Relaxed surfaces of Sc4Sb3Se (Cmmm)

Miller indices refer to the conventional cell with roughly a = 8.2 Å, b = 11.6 Å, c = 4.1 Å. A slab's termination, or an adsorbate's site, needn't be the most stable one. Unless it was free, the lattice is the bulk crystal's, which may come from another functional.

A (201) slab with H added as an adsorbate (HSb9Sc12Se3), relaxed in RPBE with the first 16 atoms held:
25
Lattice="8.2727 0 0 0.0159 8.2727 0 0 0 20.8213" pbc="T T F"
Sb 7.251 3.087 6.012
Sb 3.1 7.245 6.012
Sb 7.256 7.242 6.066
Se 3.087 3.081 6.304
Sc 5.145 1.051 6.35
Sc 1.061 5.143 6.35
Sc 5.158 5.148 6.361
Sc 1.042 1.04 6.482
Se 1.035 1.033 9.161
Sb 5.171 1.033 9.161
Sc 3.085 3.08 9.164
Sc 7.273 3.072 9.161
Sb 1.043 5.169 9.161
Sb 5.179 5.169 9.161
Sc 3.086 7.267 9.161
Sc 7.273 7.259 9.157
Sc 1.015 1.007 11.843
Sc 5.198 1.014 11.985
Sc 1.032 5.187 11.985
Se 7.307 7.285 11.963
Sb 3.081 3.067 12.225
Sc 5.216 5.202 12.19
Sb 7.28 3.065 12.25
Sb 3.085 7.268 12.251
H 5.429 5.425 13.999

A (201) slab with H added as an adsorbate (HSb9Sc12Se3), relaxed in RPBE with the first 16 atoms held:
25
Lattice="8.2727 0 0 0.0159 8.2727 0 0 0 20.8213" pbc="T T F"
Sb 7.251 3.087 6.012
Sb 3.1 7.245 6.012
Sb 7.256 7.242 6.066
Se 3.087 3.081 6.304
Sc 5.145 1.051 6.35
Sc 1.061 5.143 6.35
Sc 5.158 5.148 6.361
Sc 1.042 1.04 6.482
Se 1.035 1.033 9.161
Sb 5.171 1.033 9.161
Sc 3.085 3.08 9.164
Sc 7.273 3.072 9.161
Sb 1.043 5.169 9.161
Sb 5.179 5.169 9.161
Sc 3.086 7.267 9.161
Sc 7.273 7.259 9.157
Sc 1.012 1.201 11.828
Se 7.481 7.263 11.845
Sc 1.02 4.977 11.964
Sc 5.207 0.664 12.103
Sc 5.22 5.525 12.078
Sb 2.825 7.24 12.112
Sb 3.234 3.079 12.244
Sb 7.086 3.085 12.277
H 5.206 7.218 13.227

A (201) slab with OH added as an adsorbate (HOSb9Sc12Se3), relaxed in RPBE with the first 16 atoms held:
26
Lattice="8.2727 0 0 0.0159 8.2727 0 0 0 20.8213" pbc="T T F"
Sb 7.251 3.087 6.012
Sb 3.1 7.245 6.012
Sb 7.256 7.242 6.066
Se 3.087 3.081 6.304
Sc 5.145 1.051 6.35
Sc 1.061 5.143 6.35
Sc 5.158 5.148 6.361
Sc 1.042 1.04 6.482
Se 1.035 1.033 9.161
Sb 5.171 1.033 9.161
Sc 3.085 3.08 9.164
Sc 7.273 3.072 9.161
Sb 1.043 5.169 9.161
Sb 5.179 5.169 9.161
Sc 3.086 7.267 9.161
Sc 7.273 7.259 9.157
Sc 1.022 1.024 11.841
Sc 5.19 1.025 11.972
Sc 1.03 5.191 11.972
Se 7.305 7.295 11.971
Sb 3.084 3.081 12.221
Sb 7.286 3.063 12.232
Sb 3.074 7.283 12.231
Sc 5.236 5.229 12.438
O 5.323 5.358 14.302
H 4.951 5.468 15.184

A (201) slab with OH added as an adsorbate (HOSb9Sc12Se3), relaxed in RPBE with the first 16 atoms held:
26
Lattice="8.2727 0 0 0.0159 8.2727 0 0 0 20.8213" pbc="T T F"
Sb 7.251 3.087 6.012
Sb 3.1 7.245 6.012
Sb 7.256 7.242 6.066
Se 3.087 3.081 6.304
Sc 5.145 1.051 6.35
Sc 1.061 5.143 6.35
Sc 5.158 5.148 6.361
Sc 1.042 1.04 6.482
Se 1.035 1.033 9.161
Sb 5.171 1.033 9.161
Sc 3.085 3.08 9.164
Sc 7.273 3.072 9.161
Sb 1.043 5.169 9.161
Sb 5.179 5.169 9.161
Sc 3.086 7.267 9.161
Sc 7.273 7.259 9.157
Sc 1.02 1.23 11.823
Se 7.516 7.258 11.805
Sc 1.027 4.95 11.958
Sb 2.784 7.24 12.052
Sc 5.23 0.625 12.214
Sc 5.238 5.551 12.183
Sb 3.266 3.079 12.266
Sb 7.084 3.081 12.297
O 5.355 7.213 13.648
H 4.582 7.205 14.242

A (010) slab with H added as an adsorbate (HSb12Sc16Se4), relaxed in RPBE with the first 16 atoms held:
33
Lattice="8.2765 0 0 0 8.2848 0 0 0 23.7123" pbc="T T F"
Sb 0 2.093 6.094
Sb 4.138 2.093 6.094
Sb 0 6.192 6.094
Sb 4.138 6.192 6.094
Sc 2.069 0 6.351
Sc 6.207 0 6.351
Sc 2.069 4.142 6.484
Sc 6.207 4.142 6.484
Sb 2.069 0 9.168
Sb 6.207 0 9.168
Sc 0 2.118 9.168
Sc 4.138 2.118 9.168
Se 2.069 4.142 9.168
Se 6.207 4.142 9.168
Sc 0 6.167 9.168
Sc 4.138 6.167 9.168
Sb 4.138 2.096 12.019
Sb 4.138 6.188 12.019
Sc 2.072 0 12.132
Sc 6.204 0 12.132
Sb 0 2.07 12.139
Sc 2.053 4.142 12.148
Sc 6.224 4.142 12.148
Sb 0 6.215 12.139
Sc 4.138 2.188 14.823
Sc 4.138 6.097 14.823
Se 2.332 0 14.877
Se 5.944 0 14.877
Sc 0 1.701 15.048
Sc 0 6.583 15.048
Sb 1.948 4.142 15.265
Sb 6.328 4.142 15.265
H 0 0 16.175

A (010) slab with H added as an adsorbate (HSb12Sc16Se4), relaxed in RPBE with the first 16 atoms held:
33
Lattice="8.2765 0 0 0 8.2848 0 0 0 23.7123" pbc="T T F"
Sb 0 2.093 6.094
Sb 4.138 2.093 6.094
Sb 0 6.192 6.094
Sb 4.138 6.192 6.094
Sc 2.069 0 6.351
Sc 6.207 0 6.351
Sc 2.069 4.142 6.484
Sc 6.207 4.142 6.484
Sb 2.069 0 9.168
Sb 6.207 0 9.168
Sc 0 2.118 9.168
Sc 4.138 2.118 9.168
Se 2.069 4.142 9.168
Se 6.207 4.142 9.168
Sc 0 6.167 9.168
Sc 4.138 6.167 9.168
Sb 4.138 2.069 12.028
Sb 0 2.066 12.061
Sc 2.058 4.141 12.132
Sc 6.219 4.141 12.132
Sb 0 6.198 12.111
Sb 4.138 6.195 12.051
Sc 2.061 8.263 12.167
Sc 6.216 8.263 12.167
Sc 4.138 2.009 14.832
Sc 0 2.044 14.878
Sc 4.138 6.223 14.862
Se 2.123 0.021 15.005
Se 6.153 0.021 15.005
Sc 0 6.245 15.139
Sb 2.095 4.102 15.239
Sb 6.181 4.102 15.239
H 0 6.694 16.914

A (010) slab with OH added as an adsorbate (HOSb12Sc16Se4), relaxed in RPBE with the first 16 atoms held:
34
Lattice="8.2765 0 0 0 8.2848 0 0 0 23.7123" pbc="T T F"
Sb 0 2.093 6.094
Sb 4.138 2.093 6.094
Sb 0 6.192 6.094
Sb 4.138 6.192 6.094
Sc 2.069 0 6.351
Sc 6.207 0 6.351
Sc 2.069 4.142 6.484
Sc 6.207 4.142 6.484
Sb 2.069 0 9.168
Sb 6.207 0 9.168
Sc 0 2.118 9.168
Sc 4.138 2.118 9.168
Se 2.069 4.142 9.168
Se 6.207 4.142 9.168
Sc 0 6.167 9.168
Sc 4.138 6.167 9.168
Sb 4.138 2.082 12.045
Sb -0.001 6.212 12.049
Sb 4.138 6.212 12.025
Sc 2.054 4.133 12.117
Sc 6.222 4.133 12.117
Sc 2.053 0.02 12.153
Sc 6.222 0.02 12.153
Sb 0 2.083 12.161
Sc 4.137 2.056 14.847
Sc 4.137 6.247 14.827
Sc -0.001 6.222 14.854
Se 2.123 8.243 14.998
Se 6.151 8.243 14.998
Sb 2.095 4.172 15.217
Sb 6.18 4.172 15.217
Sc 8.275 2.003 15.373
O 8.274 1.787 17.233
H 8.273 2.184 18.112

A (010) slab with OH added as an adsorbate (HOSb12Sc16Se4), relaxed in RPBE with the first 16 atoms held:
34
Lattice="8.2765 0 0 0 8.2848 0 0 0 23.7123" pbc="T T F"
Sb 0 2.093 6.094
Sb 4.138 2.093 6.094
Sb 0 6.192 6.094
Sb 4.138 6.192 6.094
Sc 2.069 0 6.351
Sc 6.207 0 6.351
Sc 2.069 4.142 6.484
Sc 6.207 4.142 6.484
Sb 2.069 0 9.168
Sb 6.207 0 9.168
Sc 0 2.118 9.168
Sc 4.138 2.118 9.168
Se 2.069 4.142 9.168
Se 6.207 4.142 9.168
Sc 0 6.167 9.168
Sc 4.138 6.167 9.168
Sb 0.005 2.101 12.009
Sb 0.005 6.184 12.009
Sc 2.074 0 12.122
Sc 6.206 0 12.115
Sc 6.19 4.142 12.144
Sb 4.142 2.071 12.165
Sc 2.098 4.142 12.151
Sb 4.142 6.214 12.165
Se 1.752 0 14.841
Se 6.49 0 14.828
Sc 0.003 2.199 14.808
Sc 0.003 6.085 14.808
Sc 4.173 1.698 15.129
Sc 4.173 6.586 15.129
Sb 2.205 4.142 15.293
Sb 6.092 4.142 15.285
O 4.172 0 16.525
H 3.349 0 17.05

A (201) slab with O added as an adsorbate (OSb9Sc12Se3), relaxed in r2SCAN with the first 16 atoms held:
25
Lattice="8.1787 0 0 0.0139 8.1786 0 0 0 20.7524" pbc="T T F"
Sb 7.168 3.053 6.028
Sb 3.065 7.163 6.028
Sb 7.172 7.16 6.079
Sc 5.086 1.04 6.34
Se 3.053 3.048 6.312
Sc 1.049 5.085 6.34
Sc 5.097 5.088 6.351
Sc 1.033 1.031 6.469
Se 1.023 1.021 9.126
Sb 5.112 1.021 9.126
Sc 3.05 3.044 9.136
Sc 7.188 3.038 9.126
Sb 1.03 5.11 9.126
Sb 5.119 5.11 9.126
Sc 3.05 7.183 9.126
Sc 7.189 7.176 9.116
Se 7.447 7.175 11.704
Sc 0.979 1.191 11.804
Sc 0.974 4.911 11.927
Sb 2.713 7.149 11.933
Sb 3.171 3.036 12.166
Sb 6.996 3.036 12.205
Sc 5.143 0.521 12.32
Sc 5.14 5.545 12.28
O 5.177 7.105 13.398

A (201) slab with O added as an adsorbate (OSb9Sc12Se3), relaxed in r2SCAN with the first 16 atoms held:
25
Lattice="8.1787 0 0 0.0139 8.1786 0 0 0 20.7524" pbc="T T F"
Sb 7.168 3.053 6.028
Sb 3.065 7.163 6.028
Sb 7.172 7.16 6.079
Sc 5.086 1.04 6.34
Se 3.053 3.048 6.312
Sc 1.049 5.085 6.34
Sc 5.097 5.088 6.351
Sc 1.033 1.031 6.469
Se 1.023 1.021 9.126
Sb 5.112 1.021 9.126
Sc 3.05 3.044 9.136
Sc 7.188 3.038 9.126
Sb 1.03 5.11 9.126
Sb 5.119 5.11 9.126
Sc 3.05 7.183 9.126
Sc 7.189 7.176 9.116
Sc 0.926 1.243 11.77
Se 7.431 7.172 11.835
Sc 0.923 4.856 11.905
Sc 5.105 0.71 11.977
Sc 5.092 5.389 11.965
Sb 2.628 7.146 12.147
Sb 3.164 3.038 12.194
Sb 6.965 3.043 12.26
O 4.626 7.143 12.873

A (010) slab with O added as an adsorbate (OSb12Sc16Se4), relaxed in r2SCAN with the first 16 atoms held:
33
Lattice="8.1806 0 0 0 8.1906 0 0 0 23.6093" pbc="T T F"
Sb 0 2.068 6.107
Sb 4.09 2.068 6.107
Sb 0 6.122 6.107
Sb 4.09 6.122 6.107
Sc 2.045 0 6.337
Sc 6.135 0 6.337
Sc 2.045 4.095 6.463
Sc 6.135 4.095 6.463
Sb 2.045 0 9.131
Sb 6.135 0 9.131
Sc 0 2.093 9.131
Sc 4.09 2.093 9.131
Se 2.045 4.095 9.131
Se 6.135 4.095 9.131
Sc 0 6.097 9.131
Sc 4.09 6.097 9.131
Sb 8.176 2.094 11.947
Sb 8.177 6.098 11.947
Sc 2.035 0.001 12.045
Sc 6.137 0 12.043
Sb 4.086 2.038 12.11
Sc 2.083 4.096 12.112
Sc 6.09 4.096 12.112
Sb 4.086 6.153 12.11
Se 1.715 0.001 14.69
Sc 8.179 2.165 14.747
Sc 8.18 6.025 14.747
Se 6.464 8.19 14.684
Sc 4.088 1.59 15.186
Sb 2.145 4.095 15.17
Sb 6.032 4.095 15.169
Sc 4.091 6.6 15.186
O 4.09 0 16.248
